Relaxed structures from a DFT study of SiF4 adsorbed on fluorinated monoclinic HfO2(-111), with 18.3 F per nm²

They can include metastable forms and reference structures, such as a clean host or a free molecule. Learned potentials proposed many of the starting structures, and made any amorphous part.

A slab (F52Hf36O48Si), relaxed in r2SCAN+rVV10 with the first 48 atoms held:
137
Lattice="11.8704 0 0 -4.9449 11.0328 0 0 0 28" pbc="T T F"
F 9.338 1.95 5.002
F 3.736 5.632 5
F -1.868 9.308 5
F 6.496 1.331 5.55
F 0.893 5.012 5.549
F 7.156 8.689 5.55
F 2.478 2.905 5.79
F 8.741 6.584 5.793
F 3.136 10.257 5.793
F -0.059 2.375 5.91
F 6.208 6.051 5.912
F 0.603 9.726 5.913
F 7.902 3.656 6.112
F 2.297 7.333 6.113
F -3.308 11.009 6.113
F 10.588 0.273 6.436
F 4.982 3.952 6.436
F -0.624 7.63 6.437
O 4.238 0.622 6.831
Hf 9.644 2.478 6.787
O -1.368 4.301 6.831
Hf 4.039 6.155 6.787
O 4.898 7.978 6.832
Hf -1.566 9.832 6.787
Hf 6.326 0.195 7.047
Hf 0.721 3.875 7.045
Hf 6.986 7.552 7.046
Hf 3.796 2.488 7.232
Hf -1.809 6.166 7.234
Hf 4.457 9.844 7.234
F 8.348 0.873 7.5
F 2.743 4.551 7.499
F -2.862 8.229 7.502
Hf 0.484 0.349 7.714
Hf 6.749 4.027 7.713
Hf 1.143 7.705 7.713
F 1.806 2.053 7.871
O 5.873 2.157 7.941
F 8.072 5.729 7.873
O 0.267 5.835 7.941
F 2.467 9.407 7.875
O 6.533 9.512 7.942
O -0.677 2.062 8.205
O 5.588 5.74 8.205
O -0.017 9.419 8.206
O 8.494 3.226 8.455
O 2.889 6.904 8.455
O -2.716 10.583 8.455
O 3.812 2.911 9.169
O -1.794 6.593 9.169
O 4.473 10.268 9.18
O 6.608 0.205 9.491
O 0.994 3.878 9.472
O 7.258 7.561 9.482
O 0.21 0.25 9.818
O 6.477 3.925 9.816
O 0.871 7.608 9.814
Hf 5.503 1.972 10.091
Hf -0.102 5.649 10.086
Hf 6.161 9.33 10.101
O 4.21 0.42 10.264
Hf -0.292 2.312 10.295
O -1.398 4.097 10.259
Hf 5.972 5.989 10.295
O 4.871 7.775 10.28
Hf 0.371 9.668 10.298
O 9.631 1.684 10.538
Hf 8.531 3.472 10.51
O 4.025 5.36 10.526
Hf 2.923 7.143 10.511
O -1.576 9.041 10.536
Hf -2.68 10.826 10.514
Hf 8.351 0.126 10.734
Hf 2.738 3.809 10.711
Hf -2.864 7.486 10.712
O 1.761 1.853 10.982
O 8.022 5.53 10.982
O 2.428 9.2 10.989
O 7.247 1.9 11.35
O 1.635 5.577 11.323
O -3.961 9.259 11.336
O 4.431 2.868 11.634
O -1.174 6.534 11.633
O 5.091 10.217 11.672
O -0.255 2.58 12.345
O 0.408 9.923 12.345
O 5.993 6.217 12.351
O 2.646 0.053 12.608
O 8.91 3.733 12.601
O 3.292 7.369 12.607
O -3.235 7.29 12.845
F 0.166 0.076 12.912
O 2.369 3.63 12.851
F 6.434 3.728 12.939
F 0.823 7.406 12.932
O 3.027 10.965 12.878
Hf 1.492 1.768 13.078
Hf 7.75 5.44 13.082
Hf 2.148 9.105 13.078
F 5.483 1.231 13.31
F -0.108 4.901 13.32
F 6.174 8.546 13.302
Hf 4.438 3.288 13.577
Hf -1.163 6.954 13.572
Hf 5.13 10.64 13.618
Hf 7.523 1.907 13.717
Hf -3.667 9.252 13.749
Hf 1.921 5.588 13.757
O 9.609 1.485 13.91
O -1.574 8.829 13.927
Hf -1.412 3.308 14.026
O 4.005 5.155 13.982
Hf 4.856 6.98 14.035
Hf -0.742 10.662 14.042
F 3.935 9.131 14.327
F 3.239 1.835 14.381
F -2.356 5.493 14.378
F 0.325 2.103 14.683
F 6.602 5.814 14.693
F 0.996 9.476 14.682
F 8.316 3.367 14.9
F 2.714 7.064 14.92
F -2.828 10.711 14.921
F 5.75 2.894 15.02
F 0.17 6.55 15.013
F 6.586 10.162 14.956
F 7.284 0.787 15.232
F 1.746 4.432 15.245
F 8.097 8.07 15.23
F 4.543 0.166 15.82
F -1.105 3.796 15.823
F 5.182 7.548 15.815
F 4.566 10.918 16.185
F 2.655 9.419 16.946
Si 3.692 10.469 17.431
F 7.955 0.69 18.041
F 4.659 9.838 18.47

A slab (F52Hf36O48Si), relaxed in r2SCAN+rVV10 with the first 48 atoms held:
137
Lattice="11.8704 0 0 -4.9449 11.0328 0 0 0 28" pbc="T T F"
F 9.338 1.95 5.002
F 3.736 5.632 5
F -1.868 9.308 5
F 6.496 1.331 5.55
F 0.893 5.012 5.549
F 7.156 8.689 5.55
F 2.478 2.905 5.79
F 8.741 6.584 5.793
F 3.136 10.257 5.793
F -0.059 2.375 5.91
F 6.208 6.051 5.912
F 0.603 9.726 5.913
F 7.902 3.656 6.112
F 2.297 7.333 6.113
F -3.308 11.009 6.113
F 10.588 0.273 6.436
F 4.982 3.952 6.436
F -0.624 7.63 6.437
O 4.238 0.622 6.831
Hf 9.644 2.478 6.787
O -1.368 4.301 6.831
Hf 4.039 6.155 6.787
O 4.898 7.978 6.832
Hf -1.566 9.832 6.787
Hf 6.326 0.195 7.047
Hf 0.721 3.875 7.045
Hf 6.986 7.552 7.046
Hf 3.796 2.488 7.232
Hf -1.809 6.166 7.234
Hf 4.457 9.844 7.234
F 8.348 0.873 7.5
F 2.743 4.551 7.499
F -2.862 8.229 7.502
Hf 0.484 0.349 7.714
Hf 6.749 4.027 7.713
Hf 1.143 7.705 7.713
F 1.806 2.053 7.871
O 5.873 2.157 7.941
F 8.072 5.729 7.873
O 0.267 5.835 7.941
F 2.467 9.407 7.875
O 6.533 9.512 7.942
O -0.677 2.062 8.205
O 5.588 5.74 8.205
O -0.017 9.419 8.206
O 8.494 3.226 8.455
O 2.889 6.904 8.455
O -2.716 10.583 8.455
O 3.812 2.912 9.169
O -1.794 6.593 9.169
O 4.473 10.268 9.181
O 6.608 0.205 9.491
O 0.994 3.878 9.472
O 7.259 7.562 9.482
O 0.21 0.25 9.818
O 6.478 3.925 9.816
O 0.871 7.608 9.814
Hf 5.503 1.972 10.091
Hf -0.101 5.649 10.085
Hf 6.161 9.33 10.101
O 4.21 0.421 10.264
Hf -0.292 2.312 10.295
O -1.398 4.097 10.259
Hf 5.972 5.989 10.295
O 4.871 7.775 10.279
Hf 0.371 9.668 10.298
O 9.631 1.684 10.538
Hf 8.531 3.472 10.509
O 4.025 5.36 10.526
Hf 2.923 7.143 10.511
O -1.576 9.041 10.537
Hf -2.679 10.826 10.514
Hf 8.351 0.126 10.734
Hf 2.738 3.809 10.71
Hf -2.864 7.486 10.712
O 1.762 1.854 10.982
O 8.022 5.53 10.982
O 2.428 9.2 10.989
O 1.635 5.577 11.323
O -3.961 9.259 11.336
O 7.248 1.9 11.351
O 4.431 2.868 11.634
O -1.174 6.534 11.633
O 5.091 10.217 11.672
O -0.254 2.581 12.344
O 0.408 9.923 12.345
O 5.993 6.218 12.35
O 2.646 0.054 12.609
O 8.91 3.735 12.601
O 3.293 7.369 12.607
O -3.235 7.29 12.844
F 0.167 0.077 12.912
O 2.369 3.631 12.851
F 6.434 3.728 12.938
F 0.823 7.406 12.931
O 3.027 10.965 12.877
Hf 1.492 1.77 13.077
Hf 7.751 5.44 13.082
Hf 2.149 9.105 13.078
F 5.483 1.232 13.309
F -0.107 4.901 13.319
F 6.175 8.547 13.301
Hf 4.438 3.289 13.577
Hf -1.163 6.955 13.571
Hf 5.131 10.641 13.618
Hf 7.523 1.908 13.715
Hf -3.667 9.253 13.749
Hf 1.921 5.589 13.756
O 9.609 1.486 13.905
O -1.573 8.83 13.925
Hf -1.412 3.31 14.025
O 4.005 5.156 13.982
Hf 4.856 6.981 14.034
Hf -0.742 10.662 14.041
F 3.935 9.132 14.327
F 3.239 1.835 14.381
F -2.355 5.493 14.378
F 0.325 2.103 14.683
F 6.602 5.814 14.693
F 0.995 9.474 14.682
F 8.315 3.368 14.899
F 2.712 7.067 14.918
F -2.826 10.711 14.922
F 5.75 2.895 15.019
F 0.169 6.55 15.013
F 6.586 10.162 14.957
F 7.284 0.788 15.231
F 1.745 4.433 15.244
F 8.098 8.071 15.23
F 4.544 0.165 15.82
F -1.106 3.796 15.823
F 5.182 7.55 15.814
F 4.567 10.925 16.178
F 2.652 9.427 16.94
Si 3.692 10.476 17.424
F 7.957 0.697 18.036
F 4.659 9.842 18.461

A slab (F52Hf36O48Si), relaxed in r2SCAN+rVV10 with the first 48 atoms held:
137
Lattice="11.8704 0 0 -4.9449 11.0328 0 0 0 28" pbc="T T F"
F 9.338 1.95 5.002
F 3.736 5.632 5
F -1.868 9.308 5
F 6.496 1.331 5.55
F 0.893 5.012 5.549
F 7.156 8.689 5.55
F 2.478 2.905 5.79
F 8.741 6.584 5.793
F 3.136 10.257 5.793
F -0.059 2.375 5.91
F 6.208 6.051 5.912
F 0.603 9.726 5.913
F 7.902 3.656 6.112
F 2.297 7.333 6.113
F -3.308 11.009 6.113
F 10.588 0.273 6.436
F 4.982 3.952 6.436
F -0.624 7.63 6.437
O 4.238 0.622 6.831
Hf 9.644 2.478 6.787
O -1.368 4.301 6.831
Hf 4.039 6.155 6.787
O 4.898 7.978 6.832
Hf -1.566 9.832 6.787
Hf 6.326 0.195 7.047
Hf 0.721 3.875 7.045
Hf 6.986 7.552 7.046
Hf 3.796 2.488 7.232
Hf -1.809 6.166 7.234
Hf 4.457 9.844 7.234
F 8.348 0.873 7.5
F 2.743 4.551 7.499
F -2.862 8.229 7.502
Hf 0.484 0.349 7.714
Hf 6.749 4.027 7.713
Hf 1.143 7.705 7.713
F 1.806 2.053 7.871
O 5.873 2.157 7.941
F 8.072 5.729 7.873
O 0.267 5.835 7.941
F 2.467 9.407 7.875
O 6.533 9.512 7.942
O -0.677 2.062 8.205
O 5.588 5.74 8.205
O -0.017 9.419 8.206
O 8.494 3.226 8.455
O 2.889 6.904 8.455
O -2.716 10.583 8.455
O 3.812 2.912 9.169
O -1.794 6.593 9.169
O 4.472 10.268 9.179
O 6.606 0.203 9.487
O 0.995 3.878 9.473
O 7.259 7.561 9.481
O 0.21 0.25 9.818
O 6.477 3.926 9.816
O 0.871 7.608 9.815
Hf 5.503 1.972 10.09
Hf -0.101 5.648 10.086
Hf 6.161 9.33 10.099
O 4.21 0.42 10.269
Hf -0.293 2.312 10.294
O -1.396 4.097 10.258
Hf 5.973 5.989 10.296
O 4.871 7.776 10.278
Hf 0.37 9.668 10.3
O 9.631 1.684 10.538
Hf 8.531 3.471 10.511
O 4.026 5.361 10.53
Hf 2.923 7.145 10.512
O -1.577 9.04 10.538
Hf -2.679 10.825 10.514
Hf 8.348 0.128 10.73
Hf 2.738 3.81 10.711
Hf -2.865 7.484 10.713
O 1.762 1.852 10.983
O 8.023 5.53 10.983
O 2.426 9.203 10.991
O 7.246 1.9 11.343
O 1.635 5.579 11.324
O -3.963 9.258 11.336
O 4.43 2.868 11.633
O -1.173 6.534 11.634
O 5.091 10.219 11.666
O -0.259 2.57 12.345
O 5.999 6.224 12.351
O 0.408 9.92 12.351
O 2.643 0.047 12.611
O 8.92 3.736 12.598
O 3.296 7.377 12.606
O -3.234 7.292 12.849
F 0.164 0.069 12.928
O 2.367 3.629 12.852
F 6.435 3.728 12.937
F 0.825 7.407 12.934
O 3.03 10.968 12.875
Hf 1.491 1.766 13.077
Hf 7.755 5.436 13.086
Hf 2.15 9.106 13.084
F 5.481 1.231 13.308
F -0.107 4.898 13.32
F 6.172 8.561 13.312
Hf 4.438 3.29 13.574
Hf -1.162 6.956 13.572
Hf 5.116 10.638 13.609
Hf 7.516 1.903 13.737
Hf -3.667 9.256 13.746
Hf 1.92 5.587 13.758
O 9.608 1.482 13.939
O -1.577 8.83 13.936
Hf -1.412 3.307 14.027
O 4.004 5.158 13.976
Hf 4.858 6.98 14.031
Hf -0.743 10.662 14.044
F 3.93 9.139 14.341
F 3.242 1.832 14.376
F -2.353 5.497 14.381
F 0.334 2.12 14.682
F 6.605 5.808 14.692
F 1.003 9.477 14.693
F 8.306 3.384 14.894
F 2.707 7.069 14.915
F -2.842 10.717 14.922
F 5.747 2.895 15.019
F 0.167 6.548 15.015
F 6.558 10.181 14.98
F 7.278 0.788 15.235
F 1.748 4.436 15.248
F 8.078 8.088 15.235
F 4.529 0.16 15.824
F -1.119 3.789 15.828
F 5.181 7.524 15.814
F 4.532 10.864 16.288
F -0.353 0.976 17.268
Si 5.485 10.934 17.553
F 6.123 9.545 17.814
F 9.554 0.328 18.765

A slab (F52Hf36O48Si), relaxed in r2SCAN+rVV10 with the first 48 atoms held:
137
Lattice="11.8704 0 0 -4.9449 11.0328 0 0 0 28" pbc="T T F"
F 9.338 1.95 5.002
F 3.736 5.632 5
F -1.868 9.308 5
F 6.496 1.331 5.55
F 0.893 5.012 5.549
F 7.156 8.689 5.55
F 2.478 2.905 5.79
F 8.741 6.584 5.793
F 3.136 10.257 5.793
F -0.059 2.375 5.91
F 6.208 6.051 5.912
F 0.603 9.726 5.913
F 7.902 3.656 6.112
F 2.297 7.333 6.113
F -3.308 11.009 6.113
F 10.588 0.273 6.436
F 4.982 3.952 6.436
F -0.624 7.63 6.437
O 4.238 0.622 6.831
Hf 9.644 2.478 6.787
O -1.368 4.301 6.831
Hf 4.039 6.155 6.787
O 4.898 7.978 6.832
Hf -1.566 9.832 6.787
Hf 6.326 0.195 7.047
Hf 0.721 3.875 7.045
Hf 6.986 7.552 7.046
Hf 3.796 2.488 7.232
Hf -1.809 6.166 7.234
Hf 4.457 9.844 7.234
F 8.348 0.873 7.5
F 2.743 4.551 7.499
F -2.862 8.229 7.502
Hf 0.484 0.349 7.714
Hf 6.749 4.027 7.713
Hf 1.143 7.705 7.713
F 1.806 2.053 7.871
O 5.873 2.157 7.941
F 8.072 5.729 7.873
O 0.267 5.835 7.941
F 2.467 9.407 7.875
O 6.533 9.512 7.942
O -0.677 2.062 8.205
O 5.588 5.74 8.205
O -0.017 9.419 8.206
O 8.494 3.226 8.455
O 2.889 6.904 8.455
O -2.716 10.583 8.455
O 3.812 2.915 9.167
O -1.792 6.587 9.178
O 4.472 10.269 9.175
O 6.603 0.204 9.484
O 0.996 3.879 9.479
O 7.268 7.566 9.495
O 0.215 0.247 9.818
O 6.476 3.93 9.816
O 0.869 7.605 9.817
Hf 5.509 1.972 10.087
Hf -0.098 5.649 10.098
Hf 6.148 9.337 10.108
O 4.205 0.422 10.259
Hf -0.295 2.309 10.292
O -1.391 4.097 10.277
Hf 5.977 5.997 10.302
O 4.865 7.777 10.258
Hf 0.37 9.67 10.297
O 9.627 1.687 10.518
Hf 8.527 3.469 10.512
O 4.034 5.362 10.547
Hf 2.925 7.147 10.515
O -1.583 9.038 10.537
Hf -2.675 10.829 10.5
Hf 8.357 0.13 10.731
Hf 2.744 3.805 10.71
Hf -2.857 7.471 10.721
O 1.758 1.848 10.988
O 8.027 5.527 10.988
O 2.422 9.207 10.98
O 7.242 1.905 11.339
O 1.645 5.576 11.331
O -3.967 9.257 11.361
O 4.426 2.851 11.631
O -1.169 6.529 11.663
O 5.106 10.232 11.658
O -0.285 2.506 12.35
O 6.034 6.308 12.348
O 0.401 9.947 12.339
O 2.612 0.026 12.606
O 8.9 3.715 12.593
O 3.295 7.402 12.61
O 2.364 3.606 12.845
F 6.407 3.757 12.917
O -3.216 7.281 12.875
F 0.827 7.427 12.907
O 3.012 10.984 12.863
F 0.157 0.016 13.109
Hf 1.468 1.757 13.084
Hf 7.75 5.431 13.088
Hf 2.14 9.123 13.069
F 5.481 1.228 13.316
F -0.082 4.857 13.295
F 6.153 8.664 13.422
Hf 4.426 3.281 13.568
Hf -1.119 6.948 13.61
Hf -3.606 9.259 13.623
Hf 7.507 1.932 13.745
Hf 1.953 5.576 13.742
Hf 5.051 10.662 13.653
O 4.048 5.166 13.893
O -1.557 8.835 13.872
O 9.567 1.524 13.962
Hf -1.419 3.316 14.035
Hf -0.746 10.675 14.045
Hf 4.866 7.011 14.055
F -2.324 5.454 14.326
F 3.243 1.798 14.368
F 3.852 9.159 14.382
F 0.342 2.191 14.695
F 6.604 5.826 14.687
F 0.979 9.466 14.682
F 8.26 3.449 14.884
F 2.781 7.014 14.933
F -2.873 10.687 14.906
F 5.755 2.882 15.006
F 0.329 6.468 14.954
F 7.34 0.779 15.238
F 1.871 4.394 15.227
F 7.918 8.261 15.208
F 6.068 10.441 15.268
F 4.512 0.126 15.839
F -1.137 3.853 15.831
F 5.177 7.494 15.85
F -1.721 7.284 16.115
F 8.221 5.845 16.94
Si -2.576 6.874 17.391
F -3.205 8.151 18.003
F -1.595 6.225 18.405
